Relaxed structures from a DFT study of aniline adsorbed on a free monolayer of h-BN

They can include metastable forms and reference structures, such as a clean host or a free molecule. Learned potentials proposed many of the starting structures, and made any amorphous part.

A slab (B25C6H7N26), relaxed in r2SCAN+rVV10 with the first atom held:
64
Lattice="12.5026 0 0 -6.2513 10.8276 0 0 0 21" pbc="T T F"
B 0 1.444 5.028
N 1.249 0.72 5.034
N 3.752 0.719 5.042
N 11.251 0.72 5.033
B 10.003 1.443 5.045
N -0.001 2.886 5.003
N 2.5 2.885 5.038
N 10.001 2.886 5.038
B -1.249 3.606 5.031
B 1.248 3.606 5.029
N -1.251 5.052 5.033
N 1.25 5.052 5.03
B 0 5.771 5.042
N 6.251 0.72 5.075
N 8.752 0.72 5.07
B 2.5 1.442 5.053
B 4.999 1.44 5.063
B 7.502 1.442 5.075
N 5 2.885 5.081
N 7.501 2.885 5.081
B 3.747 3.606 5.065
B 6.251 3.607 5.087
B 8.753 3.607 5.066
N 3.75 5.051 5.08
N 6.251 5.051 5.096
N 8.752 5.051 5.08
B -2.499 5.772 5.063
B 2.498 5.772 5.061
B 5 5.772 5.091
B 7.502 5.773 5.092
N -2.501 7.217 5.078
N 0 7.216 5.067
N 2.5 7.217 5.077
N 5.001 7.217 5.093
N 7.501 7.217 5.095
B -3.751 7.939 5.085
B -1.25 7.938 5.072
B 1.25 7.938 5.073
B 3.75 7.939 5.083
B 6.251 7.939 5.09
N -3.751 9.383 5.079
N -1.25 9.382 5.074
N 1.25 9.382 5.078
N 3.75 9.382 5.077
N 6.251 9.383 5.078
B -5.002 10.107 5.062
B -2.5 10.106 5.062
B 0 10.104 5.074
B 2.5 10.104 5.074
B 5 10.106 5.062
N 2.456 1.39 8.111
H -0.003 0.407 8.235
C 1.289 2.128 8.239
H 2.291 4.032 8.226
C 0.043 1.491 8.265
H 10.422 1.725 8.321
C -1.125 2.237 8.31
C 1.331 3.527 8.261
C -1.081 3.627 8.327
C 0.156 4.262 8.305
H 0.21 5.345 8.311
H 2.405 0.426 8.398
H 3.303 1.845 8.41
H -1.996 4.207 8.351

A slab (B25C6H7N26), relaxed in r2SCAN+rVV10 with the first atom held:
64
Lattice="12.5026 0 0 -6.2513 10.8276 0 0 0 21" pbc="T T F"
B 0 1.444 5.028
N 1.248 0.724 5.008
N 3.749 0.724 4.963
N 6.25 0.723 4.992
N 8.75 0.723 5.04
B 2.502 1.444 4.993
B 4.998 1.444 4.986
B 7.498 1.444 5.02
B 9.999 1.445 5.047
N -0.002 2.889 5.033
N 2.499 2.889 4.996
N 5 2.889 4.985
N 7.5 2.889 5.028
N 10 2.889 5.047
B -1.253 3.611 5.042
B 1.25 3.609 5.022
B 3.751 3.609 5.005
B 6.248 3.61 5.016
B 8.749 3.611 5.041
N -1.252 5.055 5.046
N 1.249 5.054 5.049
N 3.749 5.054 5.037
N 6.25 5.054 5.035
N 8.75 5.055 5.043
B -2.503 5.777 5.043
B -0.002 5.777 5.047
B 2.5 5.776 5.046
B 5 5.776 5.041
B 7.5 5.777 5.041
N -2.502 7.22 5.034
N -0.002 7.22 5.042
N 7.5 7.22 5.041
B -3.752 7.944 5.025
B -1.252 7.944 5.024
B 1.248 7.942 5.044
B 6.25 7.942 5.046
N -3.752 9.386 5.001
N -1.252 9.385 4.997
N 1.248 9.386 5.037
N 6.25 9.386 5.046
B -5.001 10.108 5.019
B -2.502 10.11 4.994
B -0.003 10.108 5.009
B 2.498 10.107 5.045
N 11.251 0.724 5.053
N 2.499 7.22 5.053
N 5 7.22 5.052
B 3.75 7.942 5.053
N 3.749 9.385 5.055
B 5 10.106 5.051
H 0.54 1.966 7.938
H 1.493 3.34 7.943
C 2.52 1.612 8.249
C 3.792 2.197 8.247
H 3.88 3.279 8.232
C 4.832 0.018 8.276
C 2.425 0.215 8.266
C 4.93 1.405 8.261
H 5.905 1.88 8.252
N 1.38 2.4 8.288
H -2.779 9.18 8.286
H -0.528 10.23 8.281
C -2.682 10.26 8.279
H -4.807 10.576 8.266

A slab (B25C6H7N26), relaxed in r2SCAN+rVV10 with the first atom held:
64
Lattice="12.5026 0 0 -6.2513 10.8276 0 0 0 21" pbc="T T F"
B 0 1.444 5.028
N 1.25 0.72 5.039
N 3.751 0.72 5.04
N 11.252 0.72 5.05
B 2.5 1.443 5.022
B 5.001 1.442 5.042
B 10.002 1.442 5.05
N 0 2.885 4.992
N 2.501 2.885 4.992
N 5.001 2.885 5.035
N 10.003 2.885 5.043
B -1.248 3.609 5.005
B 1.25 3.609 4.984
B 3.749 3.608 5.006
B 6.251 3.607 5.043
B 8.753 3.607 5.048
N -1.25 5.05 4.984
N 1.25 5.05 4.958
N 3.751 5.05 4.994
N 6.252 5.05 5.041
N 8.753 5.051 5.047
B -2.497 5.773 5.017
B 0.001 5.771 4.982
B 2.499 5.771 4.988
B 4.999 5.771 5.022
B 7.502 5.772 5.043
N -2.502 7.217 5.004
N 0 7.216 4.994
N 2.501 7.216 4.999
N 5.001 7.216 5.036
N 7.501 7.216 5.043
B -3.75 7.937 5.029
B -1.25 7.935 5.016
B 1.25 7.935 5.011
B 3.749 7.937 5.027
B 6.251 7.938 5.044
N -3.751 9.382 5.043
N -1.25 9.381 5.044
N 1.25 9.381 5.043
N 3.751 9.381 5.047
B -5.001 10.104 5.046
B -2.5 10.103 5.042
B 0 10.102 5.046
B 2.5 10.103 5.049
N 6.251 0.719 5.054
N 8.752 0.719 5.058
B 7.502 1.441 5.055
N 7.502 2.885 5.055
N 6.251 9.382 5.051
B 5.001 10.104 5.051
H 1.294 2.576 8.217
H -0.911 3.67 8.2
C 1.237 3.659 8.241
C -0.007 4.271 8.234
N -1.351 6.284 8.173
H 3.373 3.935 8.262
C 2.403 4.417 8.266
C -0.111 5.667 8.252
C 2.303 5.804 8.284
C 1.064 6.427 8.276
H 3.201 6.412 8.295
H 0.998 7.511 8.276
H -2.137 5.73 8.471
H -1.393 7.232 8.51
